Relaxed point defects in Zr2CN (R-3m)

Each is one defect in a periodic cell, named by the atoms that it adds and removes. Nearby atoms may have rearranged, and its site needn't be the most stable one. Unless it was free, the lattice is the bulk crystal's, which may come from another functional.

Bi in place of one Zr atom (BiC16N16Zr31), relaxed in r2SCAN:
64
Lattice="6.576 -3.7966 -5.3725 0 7.5933 -5.3725 6.576 3.7966 5.3725" pbc="T T T"
C 6.576 3.797 -10.735
N 6.576 0.006 -8.057
N 3.293 5.692 -8.057
N 9.859 5.692 -8.057
Zr 6.576 -1.902 -6.702
Zr 1.64 6.646 -6.702
Zr 11.511 6.646 -6.702
Bi 6.576 3.797 -6.614
C 3.29 1.899 -5.374
C 6.576 1.846 -5.328
C 4.887 4.772 -5.328
C 8.265 4.772 -5.328
Zr 6.576 -0.001 -4.049
Zr 4.911 2.835 -4.016
Zr 8.241 2.835 -4.016
Zr 3.287 5.695 -4.049
Zr 6.576 5.719 -4.016
Zr 9.865 5.695 -4.049
N 6.576 -1.76 -2.756
N 1.764 6.575 -2.756
N 11.388 6.575 -2.756
N 4.928 0.955 -2.685
N 8.224 0.955 -2.685
N 3.291 3.79 -2.685
N 6.576 3.797 -2.692
N 9.861 3.79 -2.685
N 4.939 6.645 -2.685
N 8.213 6.645 -2.685
Zr 4.923 -0.917 -1.34
Zr 8.229 -0.917 -1.34
Zr 3.285 1.897 -1.328
Zr 6.576 1.904 -1.324
Zr 9.867 1.897 -1.328
Zr 1.667 4.722 -1.34
Zr 4.937 4.743 -1.324
Zr 8.215 4.743 -1.324
Zr 11.485 4.722 -1.34
Zr 3.32 7.585 -1.34
Zr 6.576 7.596 -1.328
Zr 9.832 7.585 -1.34
C 3.29 0.002 -0.003
C 6.576 -0.002 -0.001
C 9.862 0.002 -0.003
C 1.647 2.848 -0.003
C 4.933 2.848 0.001
C 8.219 2.848 0.001
C 11.505 2.848 -0.003
C 3.286 5.696 -0.001
C 6.576 5.693 0.001
C 4.933 8.54 -0.003
C 8.219 8.54 -0.003
Zr 1.649 0.952 1.32
Zr 4.931 0.956 1.329
Zr 8.221 0.956 1.329
Zr 11.503 0.952 1.32
Zr 3.293 3.793 1.329
Zr 6.576 3.797 1.333
Zr 9.859 3.793 1.329
Zr 4.938 6.642 1.329
Zr 8.214 6.642 1.329
Zr 6.576 9.485 1.32
N 6.576 1.901 2.686
N 4.934 4.744 2.686
N 8.218 4.744 2.686

Bi in place of one C atom (BiC15N16Zr32), relaxed in r2SCAN:
64
Lattice="6.576 -3.7966 -5.3725 0 7.5933 -5.3725 6.576 3.7966 5.3725" pbc="T T T"
Zr 6.576 -1.674 -6.846
Zr 1.838 6.532 -6.846
Zr 11.314 6.532 -6.846
Zr 4.894 0.974 -6.675
Zr 8.258 0.974 -6.675
Zr 3.291 3.751 -6.675
Zr 6.576 3.797 -6.708
Zr 9.861 3.751 -6.675
Zr 4.973 6.664 -6.675
Zr 8.179 6.664 -6.675
C 4.918 -0.925 -5.373
C 3.288 1.898 -5.373
C 6.576 1.908 -5.368
C 1.658 4.722 -5.373
C 4.94 4.741 -5.368
C 8.212 4.741 -5.368
Zr 6.576 0.009 -4.044
Zr 4.946 2.855 -4.035
Zr 8.206 2.855 -4.035
Zr 3.295 5.691 -4.044
Zr 6.576 5.679 -4.035
Zr 9.857 5.691 -4.044
N 3.288 -1.898 -2.686
N 6.576 -1.871 -2.66
N 1.667 0.963 -2.713
N 4.939 0.961 -2.686
N 8.213 0.961 -2.686
N 11.485 0.963 -2.713
N 0 3.797 -2.686
N 3.302 3.797 -2.686
N 6.576 3.797 -2.686
N 9.85 3.797 -2.686
N 1.667 6.631 -2.66
N 4.939 6.632 -2.686
N 8.213 6.632 -2.686
N 11.485 6.631 -2.66
N 6.576 9.465 -2.713
Zr 3.295 1.903 -1.328
Zr 6.576 1.914 -1.338
Zr 9.857 1.903 -1.328
Zr 4.946 4.738 -1.338
Zr 8.206 4.738 -1.338
Zr 6.576 7.585 -1.328
Bi 0 0 0
C 3.316 0 0
C 6.576 0 0
C 9.836 0 0
C 1.658 2.872 0
C 4.94 2.852 -0.004
C 8.212 2.852 -0.004
C 3.288 5.695 0
C 6.576 5.686 -0.004
C 4.918 8.518 0
Zr 4.973 0.929 1.303
Zr 8.179 0.929 1.303
Zr 3.291 3.842 1.303
Zr 6.576 3.797 1.336
Zr 9.861 3.842 1.303
Zr 4.894 6.619 1.303
Zr 8.258 6.619 1.303
Zr 1.838 1.061 1.473
Zr 11.314 1.061 1.473
Zr 6.576 9.268 1.473
N 3.288 1.898 2.686

Bi in place of one N atom (BiC16N15Zr32), relaxed in r2SCAN:
64
Lattice="6.576 -3.7966 -5.3725 0 7.5933 -5.3725 6.576 3.7966 5.3725" pbc="T T T"
Zr 6.576 -1.91 -6.693
Zr 4.962 0.932 -6.727
Zr 8.19 0.932 -6.727
Zr 3.288 3.831 -6.727
Zr 6.576 3.797 -6.705
Zr 9.864 3.831 -6.727
Zr 4.902 6.627 -6.727
Zr 8.25 6.627 -6.727
Zr 1.634 6.65 -6.693
Zr 11.518 6.65 -6.693
C 4.937 -0.958 -5.373
C 3.288 1.898 -5.373
C 6.576 1.877 -5.406
C 1.639 4.755 -5.373
C 4.914 4.756 -5.406
C 8.238 4.756 -5.406
Zr 4.765 2.751 -4.174
Zr 8.387 2.751 -4.174
Zr 6.576 5.888 -4.174
Zr 6.576 0.003 -4.046
Zr 3.29 5.694 -4.046
Zr 9.862 5.694 -4.046
N 3.288 -1.898 -2.686
N 6.576 -1.906 -2.699
N 1.637 0.945 -2.674
N 4.905 0.902 -2.686
N 8.247 0.902 -2.686
N 11.514 0.945 -2.674
N 0 3.797 -2.686
N 3.234 3.797 -2.686
Bi 6.576 3.797 -2.686
N 9.918 3.797 -2.686
N 1.637 6.648 -2.699
N 11.514 6.648 -2.699
N 4.905 6.691 -2.686
N 8.247 6.691 -2.686
N 6.576 9.499 -2.674
Zr 3.29 1.9 -1.327
Zr 9.862 1.9 -1.327
Zr 6.576 7.59 -1.327
Zr 6.576 1.706 -1.198
Zr 4.765 4.842 -1.198
Zr 8.387 4.842 -1.198
C 0 0 0
C 3.277 0 0
C 6.576 0 0
C 9.875 0 0
C 1.639 2.838 0
C 4.914 2.837 0.033
C 8.238 2.837 0.033
C 3.288 5.695 0
C 6.576 5.716 0.033
C 4.937 8.552 0
Zr 1.634 0.943 1.321
Zr 11.518 0.943 1.321
Zr 6.576 3.797 1.333
Zr 6.576 9.503 1.321
Zr 4.902 0.966 1.355
Zr 8.25 0.966 1.355
Zr 3.288 3.762 1.355
Zr 9.864 3.762 1.355
Zr 4.962 6.662 1.355
Zr 8.19 6.662 1.355
N 3.288 1.898 2.686

Ta in place of one Zr atom (C16N16TaZr31), relaxed in r2SCAN:
64
Lattice="6.576 -3.7966 -5.3725 0 7.5933 -5.3725 6.576 3.7966 5.3725" pbc="T T T"
C 6.58 3.799 -10.739
N 6.58 0.011 -8.059
N 3.3 5.693 -8.059
N 9.86 5.693 -8.059
N 4.969 2.869 -8.033
N 8.191 2.869 -8.033
N 6.58 5.659 -8.033
Zr 6.58 -1.895 -6.699
Zr 4.933 0.962 -6.712
Zr 8.227 0.962 -6.712
Zr 3.299 3.791 -6.712
Zr 9.86 3.791 -6.712
Zr 1.649 6.646 -6.699
Zr 4.947 6.644 -6.712
Zr 8.213 6.644 -6.712
Zr 11.51 6.646 -6.699
Ta 6.58 3.799 -6.592
C 4.938 -0.946 -5.37
C 8.222 -0.946 -5.37
C 3.295 1.902 -5.375
C 6.58 1.948 -5.401
C 1.65 4.749 -5.37
C 4.977 4.724 -5.401
C 8.183 4.724 -5.401
C 11.51 4.749 -5.37
C 3.292 7.593 -5.37
C 9.868 7.593 -5.37
Zr 6.58 0.031 -4.064
Zr 3.317 5.683 -4.063
Zr 9.843 5.683 -4.063
Zr 4.944 -2.85 -4.034
Zr 4.932 2.848 -4.038
Zr 8.228 2.848 -4.038
Zr 0.004 5.706 -4.034
Zr 6.58 5.702 -4.038
N 4.937 0.948 -2.683
N 8.223 0.947 -2.683
N 1.648 0.951 -2.684
N 3.289 3.801 -2.684
N 6.58 3.799 -2.686
N 9.871 3.801 -2.683
N 4.932 6.647 -2.683
N 8.228 6.648 -2.683
Zr 3.29 1.9 -1.329
Zr 6.58 1.903 -1.323
Zr 9.87 1.9 -1.329
Zr 4.938 4.747 -1.323
Zr 8.222 4.747 -1.323
Zr 6.58 7.597 -1.329
C 6.58 -0.002 -0.002
C 4.935 2.849 0.001
C 8.225 2.849 0.001
C 3.289 5.699 -0.002
C 6.58 5.698 0.001
Zr 1.64 0.947 1.338
Zr 4.934 0.952 1.328
Zr 8.226 0.952 1.328
Zr 3.292 3.797 1.328
Zr 6.58 3.799 1.335
Zr 9.868 3.797 1.328
Zr 4.938 6.647 1.328
Zr 8.222 6.647 1.328
N 6.58 1.9 2.688
N 4.936 4.748 2.688

Ta in place of one C atom (C15N16TaZr32), relaxed in r2SCAN:
64
Lattice="6.576 -3.7966 -5.3725 0 7.5933 -5.3725 6.576 3.7966 5.3725" pbc="T T T"
Zr 8.329 4.809 -8.813
N 4.94 2.852 -8.031
N 8.242 2.792 -7.9
N 6.539 5.742 -7.9
Zr 8.213 0.94 -6.692
Zr 4.921 6.643 -6.692
Zr 6.541 3.776 -6.613
Zr 9.906 3.767 -6.611
Zr 8.215 6.695 -6.611
C 9.846 1.867 -5.357
C 6.54 7.594 -5.357
C 6.559 1.874 -5.338
C 4.902 4.743 -5.338
C 8.215 4.743 -5.318
Zr 6.572 -0.066 -4.072
Zr 3.23 5.724 -4.072
Zr 4.934 -2.832 -4.01
Zr 4.913 2.837 -4.03
Zr 8.198 2.83 -4.02
Zr 0.015 5.689 -4.011
Zr 6.55 5.685 -4.02
Zr 9.883 5.706 -4.033
N 13.143 3.901 -2.752
N 9.95 9.432 -2.752
N 4.913 0.936 -2.692
N 8.199 0.937 -2.675
N 3.267 3.786 -2.692
N 6.552 3.782 -2.684
N 9.84 3.804 -2.699
N 4.911 6.632 -2.675
N 8.215 6.62 -2.699
Zr 13.001 2.06 -1.638
Zr 8.285 10.229 -1.638
Zr 8.204 4.737 -1.352
Zr 3.248 1.875 -1.325
Zr 6.548 1.891 -1.343
Zr 9.843 1.906 -1.338
Zr 4.912 4.725 -1.343
Zr 11.48 4.758 -1.325
Zr 6.573 7.571 -1.338
Zr 9.861 7.562 -1.325
C 3.157 0.001 -0.009
C 9.889 0.01 0.012
Ta 0.819 0.472 -0.04
C 1.579 2.734 -0.009
C 4.899 2.829 -0.018
C 8.207 2.837 -0.032
C 11.476 2.874 -0.042
C 6.561 5.688 -0.032
C 9.855 5.69 -0.014
C 8.227 8.502 -0.042
C 4.953 8.559 0.012
Zr 4.934 0.949 1.345
Zr 8.215 0.911 1.283
Zr 3.289 3.798 1.345
Zr 6.568 3.792 1.275
Zr 9.871 3.799 1.285
Zr 8.226 6.649 1.285
Zr 4.897 6.66 1.283
N 6.557 1.854 2.62
N 8.226 4.75 2.56
N 4.884 4.752 2.62
N 3.434 1.983 2.795
Zr 4.965 2.867 4.044

Ta in place of one N atom (C16N15TaZr32), relaxed in r2SCAN:
64
Lattice="6.576 -3.7966 -5.3725 0 7.5933 -5.3725 6.576 3.7966 5.3725" pbc="T T T"
Zr 8.199 4.734 -9.408
N 8.19 2.85 -8.045
N 6.563 5.667 -8.045
N 9.844 5.683 -8.028
Zr 4.957 0.941 -6.685
Zr 3.294 3.823 -6.685
Zr 9.863 3.782 -6.7
Zr 8.207 6.65 -6.7
Zr 11.493 6.636 -6.676
Zr 6.575 3.796 -6.628
C 6.583 1.802 -5.43
C 11.482 4.742 -5.35
C 4.853 4.801 -5.429
C 9.847 7.573 -5.35
C 13.129 7.58 -5.357
C 3.341 1.929 -5.295
C 8.157 4.709 -5.254
Zr 8.382 2.444 -4.176
Zr 6.31 6.036 -4.173
Zr 6.565 -0.061 -4.054
Zr 3.23 5.716 -4.053
Zr 3.305 -0.025 -3.983
Zr 1.632 2.875 -3.983
Zr 4.942 2.853 -4.036
Zr 9.811 5.665 -4.009
Zr 13.128 5.699 -4.03
Zr 11.499 8.52 -4.03
Ta 7.203 4.155 -3.106
N 8.264 0.82 -2.684
N 1.642 0.948 -2.651
N 4.931 0.929 -2.697
N 3.27 3.805 -2.697
N 9.866 3.766 -2.666
N 13.136 3.787 -2.684
N 11.49 6.634 -2.665
N 4.843 6.747 -2.684
N 8.195 6.665 -2.666
N 9.848 9.483 -2.683
Zr 4.882 -0.93 -1.374
Zr 6.604 1.917 -1.362
Zr 1.636 4.692 -1.374
Zr 4.963 4.76 -1.363
Zr 3.298 1.904 -1.339
Zr 9.864 1.906 -1.317
Zr 13.141 1.872 -1.318
Zr 6.583 7.591 -1.317
Zr 8.192 10.444 -1.318
Zr 8.356 4.826 -1.05
C 6.564 0.123 -0.087
C 3.389 5.623 -0.087
C 3.254 0.021 -0.007
C 1.645 2.807 -0.007
C 11.504 2.82 0.013
C 4.947 2.856 -0.018
C 8.195 8.554 0.014
C 8.258 2.845 0.07
C 6.593 5.73 0.071
Zr 4.887 1.032 1.322
Zr 8.22 0.977 1.337
Zr 3.337 3.716 1.322
Zr 4.956 6.63 1.336
Zr 6.583 3.801 1.352
N 6.558 1.912 2.701
N 4.934 4.724 2.701

Sb in place of one Zr atom (C16N16SbZr31), relaxed in r2SCAN:
64
Lattice="6.576 -3.7966 -5.3725 0 7.5933 -5.3725 6.576 3.7966 5.3725" pbc="T T T"
C 6.576 3.797 -10.73
N 6.576 0.007 -8.058
N 3.294 5.692 -8.058
N 9.858 5.692 -8.058
Zr 6.576 -1.9 -6.696
Zr 1.643 6.645 -6.696
Zr 11.509 6.645 -6.696
Sb 6.576 3.797 -6.506
C 4.932 -0.945 -5.374
C 6.576 1.894 -5.361
C 1.648 4.744 -5.374
C 4.928 4.748 -5.361
C 8.224 4.748 -5.361
Zr 6.576 0.011 -4.057
Zr 3.297 5.69 -4.057
Zr 9.855 5.69 -4.057
Zr 4.937 -2.85 -4.034
Zr 4.908 2.834 -4.014
Zr 8.244 2.834 -4.014
Zr 0 5.7 -4.034
Zr 6.576 5.722 -4.014
N 6.576 -1.754 -2.75
N 4.929 0.956 -2.689
N 8.223 0.956 -2.689
N 3.293 3.791 -2.689
N 6.576 3.797 -2.69
N 9.859 3.791 -2.689
N 1.769 6.572 -2.75
N 4.939 6.643 -2.689
N 8.212 6.643 -2.689
N 11.383 6.572 -2.75
Zr 4.933 -0.917 -1.353
Zr 8.219 -0.917 -1.353
Zr 1.672 4.731 -1.353
Zr 11.48 4.731 -1.353
Zr 3.315 7.576 -1.353
Zr 9.837 7.576 -1.353
Zr 3.282 1.895 -1.327
Zr 6.576 1.906 -1.323
Zr 9.87 1.895 -1.327
Zr 4.939 4.742 -1.323
Zr 8.213 4.742 -1.323
Zr 6.576 7.6 -1.327
C 3.292 -0.002 -0.002
C 6.576 0 -0.003
C 9.86 -0.002 -0.002
C 4.932 2.848 0.003
C 8.219 2.848 0.003
C 1.644 2.852 -0.002
C 3.288 5.695 -0.003
C 6.576 5.694 0.003
C 9.864 5.695 -0.003
C 4.928 8.54 -0.002
Zr 1.639 0.946 1.338
Zr 4.929 0.954 1.326
Zr 8.223 0.954 1.326
Zr 3.291 3.791 1.326
Zr 6.576 3.797 1.34
Zr 9.861 3.791 1.326
Zr 4.938 6.644 1.326
Zr 8.214 6.644 1.326
N 6.576 1.901 2.688
N 4.935 4.744 2.688
N 8.217 4.744 2.688

Sb in place of one C atom (C15N16SbZr32), relaxed in r2SCAN:
64
Lattice="6.576 -3.7966 -5.3725 0 7.5933 -5.3725 6.576 3.7966 5.3725" pbc="T T T"
Zr 6.579 -1.693 -6.833
Zr 1.824 6.544 -6.833
Zr 11.336 6.545 -6.833
Zr 4.902 0.975 -6.676
Zr 8.258 0.974 -6.675
Zr 3.295 3.757 -6.676
Zr 6.58 3.799 -6.705
Zr 9.866 3.758 -6.675
Zr 4.973 6.665 -6.675
Zr 8.187 6.665 -6.675
C 4.923 -0.925 -5.371
C 3.292 1.901 -5.371
C 6.58 1.909 -5.367
C 1.661 4.725 -5.371
C 4.943 4.744 -5.367
C 8.217 4.744 -5.367
Zr 6.58 0.01 -4.042
Zr 4.949 2.857 -4.034
Zr 8.211 2.857 -4.034
Zr 3.299 5.693 -4.041
Zr 6.58 5.682 -4.034
Zr 9.861 5.693 -4.042
N 3.291 -1.897 -2.685
N 6.58 -1.87 -2.659
N 1.67 0.964 -2.711
N 4.942 0.962 -2.685
N 8.218 0.962 -2.685
N 11.489 0.964 -2.711
N 0.003 3.799 -2.685
N 3.304 3.799 -2.685
N 6.58 3.799 -2.685
N 9.855 3.799 -2.685
N 1.671 6.633 -2.659
N 4.942 6.635 -2.685
N 8.217 6.635 -2.685
N 11.489 6.633 -2.659
N 6.58 9.468 -2.711
Zr 3.299 1.905 -1.328
Zr 6.58 1.915 -1.336
Zr 9.861 1.904 -1.327
Zr 4.949 4.741 -1.336
Zr 8.211 4.741 -1.336
Zr 6.58 7.588 -1.328
Sb 0.004 0.003 0.002
C 3.318 0.002 0.001
C 6.58 0.002 0.001
C 9.842 0.002 0.001
C 1.661 2.873 0.001
C 4.943 2.854 -0.003
C 8.217 2.854 -0.003
C 3.292 5.697 0.001
C 6.58 5.689 -0.003
C 4.923 8.522 0.001
Zr 4.973 0.933 1.306
Zr 8.186 0.933 1.306
Zr 3.295 3.84 1.306
Zr 6.58 3.799 1.335
Zr 9.865 3.84 1.306
Zr 4.901 6.623 1.306
Zr 8.259 6.623 1.306
Zr 1.825 1.054 1.463
Zr 11.335 1.053 1.463
Zr 6.579 9.29 1.463
N 3.292 1.901 2.688

Sb in place of one N atom (C16N15SbZr32), relaxed in r2SCAN:
64
Lattice="6.576 -3.7966 -5.3725 0 7.5933 -5.3725 6.576 3.7966 5.3725" pbc="T T T"
N 4.938 2.851 -8.07
Zr 6.576 -1.909 -6.694
Zr 4.959 0.933 -6.724
Zr 8.193 0.933 -6.724
Zr 3.288 3.828 -6.724
Zr 6.576 3.797 -6.704
Zr 9.864 3.828 -6.724
Zr 1.635 6.65 -6.694
Zr 4.905 6.628 -6.724
Zr 8.247 6.628 -6.724
Zr 11.517 6.65 -6.694
C 4.937 -0.958 -5.373
C 3.288 1.898 -5.373
C 6.576 1.877 -5.406
C 1.639 4.755 -5.373
C 4.914 4.756 -5.406
C 8.238 4.756 -5.406
Zr 4.781 2.76 -4.16
Zr 8.371 2.76 -4.16
Zr 6.576 5.87 -4.16
Zr 6.576 0.002 -4.045
Zr 3.29 5.694 -4.045
Zr 9.862 5.694 -4.045
N 3.288 -1.898 -2.686
N 6.576 -1.905 -2.698
N 1.638 0.946 -2.675
N 4.904 0.901 -2.686
N 8.248 0.901 -2.686
N 0 3.797 -2.686
N 3.233 3.797 -2.686
Sb 6.576 3.797 -2.686
N 9.919 3.797 -2.686
N 1.638 6.648 -2.698
N 4.904 6.692 -2.686
N 8.248 6.692 -2.686
Zr 3.29 1.899 -1.327
Zr 9.862 1.899 -1.327
Zr 6.576 7.591 -1.327
Zr 6.576 1.724 -1.212
Zr 4.781 4.833 -1.212
Zr 8.371 4.833 -1.212
C 0 0 0
C 3.278 0 0
C 6.576 0 0
C 9.874 0 0
C 1.639 2.839 0
C 4.914 2.837 0.033
C 8.238 2.837 0.033
C 3.288 5.695 0
C 6.576 5.716 0.033
C 4.937 8.551 0
Zr 1.635 0.944 1.322
Zr 11.517 0.944 1.322
Zr 6.576 3.797 1.332
Zr 6.576 9.503 1.322
Zr 4.905 0.965 1.352
Zr 8.247 0.965 1.352
Zr 3.288 3.765 1.352
Zr 9.864 3.765 1.352
Zr 4.959 6.66 1.352
Zr 8.193 6.66 1.352
N 3.288 1.898 2.686
N 6.576 1.905 2.698
N 4.938 4.742 2.698

W in place of one Zr atom (C16N16WZr31), relaxed in r2SCAN:
64
Lattice="6.576 -3.7966 -5.3725 0 7.5933 -5.3725 6.576 3.7966 5.3725" pbc="T T T"
C 6.576 3.797 -10.736
Zr 6.576 1.919 -9.401
Zr 4.95 4.735 -9.401
Zr 8.202 4.735 -9.401
N 6.576 0.017 -8.063
N 3.303 5.686 -8.063
N 9.849 5.686 -8.063
N 4.947 2.856 -8.045
N 8.205 2.856 -8.045
N 6.576 5.678 -8.045
Zr 6.576 -1.898 -6.697
Zr 4.93 0.971 -6.726
Zr 8.222 0.971 -6.726
Zr 3.306 3.784 -6.726
Zr 9.846 3.784 -6.726
Zr 1.644 6.644 -6.697
Zr 4.952 6.635 -6.726
Zr 8.2 6.635 -6.726
Zr 11.508 6.644 -6.697
W 6.576 3.797 -6.462
C 4.932 -0.947 -5.374
C 3.295 1.903 -5.381
C 6.576 1.941 -5.398
C 9.857 1.903 -5.381
C 1.646 4.745 -5.374
C 4.969 4.724 -5.398
C 8.183 4.724 -5.398
C 6.576 7.585 -5.381
Zr 6.576 0.068 -4.091
Zr 4.935 2.849 -4.051
Zr 8.217 2.849 -4.051
Zr 3.347 5.661 -4.091
Zr 6.576 5.692 -4.051
Zr 9.805 5.661 -4.091
N 1.645 0.95 -2.687
N 4.929 0.944 -2.677
N 8.223 0.944 -2.677
N 3.282 3.797 -2.677
N 6.576 3.797 -2.688
N 9.87 3.797 -2.677
N 4.929 6.649 -2.677
N 8.223 6.649 -2.677
Zr 3.285 1.897 -1.33
Zr 6.576 1.899 -1.319
Zr 9.867 1.897 -1.33
Zr 4.933 4.745 -1.319
Zr 8.219 4.745 -1.319
Zr 6.576 7.597 -1.33
C 3.29 -0.001 -0.001
C 9.862 -0.001 -0.001
C 1.644 2.849 -0.001
C 4.931 2.847 0
C 8.221 2.847 0
C 6.576 5.696 0
C 4.93 8.541 -0.001
Zr 4.926 0.95 1.328
Zr 8.226 0.95 1.328
Zr 3.286 3.791 1.328
Zr 6.576 3.797 1.336
Zr 9.866 3.791 1.328
Zr 4.936 6.649 1.328
Zr 8.216 6.649 1.328
N 6.576 1.897 2.685
N 4.931 4.747 2.685

W in place of one C atom (C15N16WZr32), relaxed in r2SCAN:
64
Lattice="6.576 -3.7966 -5.3725 0 7.5933 -5.3725 6.576 3.7966 5.3725" pbc="T T T"
Zr 8.332 4.81 -8.85
N 6.573 0.103 -8.123
N 3.375 5.64 -8.123
N 4.948 2.857 -8.042
N 8.248 2.802 -7.916
N 6.55 5.742 -7.916
Zr 8.214 0.943 -6.692
Zr 4.923 6.642 -6.691
Zr 6.548 3.78 -6.617
Zr 9.909 3.766 -6.611
Zr 8.216 6.698 -6.611
C 8.147 -1.066 -5.362
C 9.848 1.869 -5.358
C 3.151 7.588 -5.362
C 6.542 7.594 -5.358
C 6.56 1.878 -5.342
C 4.907 4.742 -5.342
C 8.22 4.746 -5.324
Zr 6.573 -0.041 -4.064
Zr 3.251 5.713 -4.064
Zr 4.955 -2.831 -4.037
Zr 9.864 0.002 -4.028
Zr 4.914 2.837 -4.028
Zr 8.2 2.833 -4.022
Zr 0.026 5.707 -4.037
Zr 6.554 5.685 -4.022
Zr 9.885 5.707 -4.031
Zr 4.934 8.542 -4.028
N 4.904 0.934 -2.685
N 8.198 0.939 -2.674
N 3.261 3.78 -2.685
N 6.551 3.782 -2.684
N 9.844 3.806 -2.701
N 4.912 6.631 -2.674
N 8.218 6.622 -2.701
Zr 12.989 2.058 -1.605
Zr 8.277 10.219 -1.605
Zr 8.205 4.737 -1.353
Zr 3.217 1.858 -1.307
Zr 6.541 1.89 -1.342
Zr 9.834 1.915 -1.34
Zr 4.907 4.72 -1.342
Zr 11.482 4.768 -1.33
Zr 6.576 7.559 -1.34
Zr 9.87 7.56 -1.33
W 0.748 0.432 -0.054
C 9.895 0.015 0.01
C 4.895 2.826 -0.013
C 8.205 2.837 -0.03
C 11.465 2.892 -0.043
C 6.56 5.687 -0.03
C 9.856 5.691 -0.014
C 8.237 8.483 -0.043
C 4.961 8.561 0.01
Zr 8.214 0.913 1.282
Zr 6.574 3.795 1.276
Zr 9.872 3.801 1.289
Zr 8.228 6.649 1.289
Zr 4.898 6.657 1.282
N 6.561 1.858 2.626
N 8.222 4.747 2.556
N 4.89 4.753 2.626
N 3.428 1.979 2.798
Zr 4.975 2.873 4.049

W in place of one N atom (C16N15WZr32), relaxed in r2SCAN:
64
Lattice="6.576 -3.7966 -5.3725 0 7.5933 -5.3725 6.576 3.7966 5.3725" pbc="T T T"
C 6.58 3.799 -10.714
Zr 6.58 1.916 -9.385
Zr 4.949 4.741 -9.385
Zr 8.211 4.74 -9.385
N 6.58 0.014 -8.029
N 4.947 2.856 -8.013
N 8.213 2.856 -8.013
N 3.302 5.691 -8.029
N 6.58 5.684 -8.013
N 9.858 5.692 -8.029
Zr 6.58 -1.907 -6.677
Zr 4.929 0.936 -6.69
Zr 8.231 0.936 -6.69
Zr 3.276 3.8 -6.689
Zr 9.884 3.801 -6.69
Zr 1.638 6.652 -6.677
Zr 4.926 6.66 -6.69
Zr 8.234 6.659 -6.689
Zr 11.522 6.652 -6.677
Zr 6.58 3.799 -6.613
C 4.945 -0.956 -5.346
C 8.215 -0.956 -5.346
C 6.58 1.932 -5.26
C 4.964 4.732 -5.26
C 8.196 4.732 -5.26
C 1.644 4.761 -5.346
C 11.516 4.76 -5.346
C 3.279 7.592 -5.346
C 9.881 7.592 -5.346
Zr 6.58 -0.001 -4.027
Zr 4.55 2.626 -3.999
Zr 8.609 2.627 -4
Zr 3.29 5.699 -4.026
Zr 9.87 5.699 -4.027
Zr 6.58 6.142 -4
W 6.579 3.798 -3.623
N 4.857 0.866 -2.669
N 8.303 0.867 -2.669
N 3.179 3.773 -2.669
N 9.98 3.773 -2.67
N 4.902 6.757 -2.669
N 8.257 6.757 -2.67
Zr 6.58 1.909 -1.388
Zr 4.943 4.744 -1.388
Zr 8.217 4.744 -1.388
Zr 3.251 1.877 -1.292
Zr 9.909 1.877 -1.292
Zr 6.58 7.642 -1.292
C 6.58 0.13 -0.077
C 3.403 5.633 -0.077
C 9.757 5.633 -0.078
C 4.934 2.849 -0.029
C 8.225 2.849 -0.029
C 6.58 5.699 -0.029
Zr 4.9 1.032 1.335
Zr 8.26 1.032 1.335
Zr 3.344 3.728 1.336
Zr 9.816 3.727 1.335
Zr 6.58 3.799 1.293
Zr 5.024 6.637 1.335
Zr 8.136 6.637 1.335
N 6.58 1.944 2.701
N 4.974 4.726 2.701
N 8.186 4.726 2.701
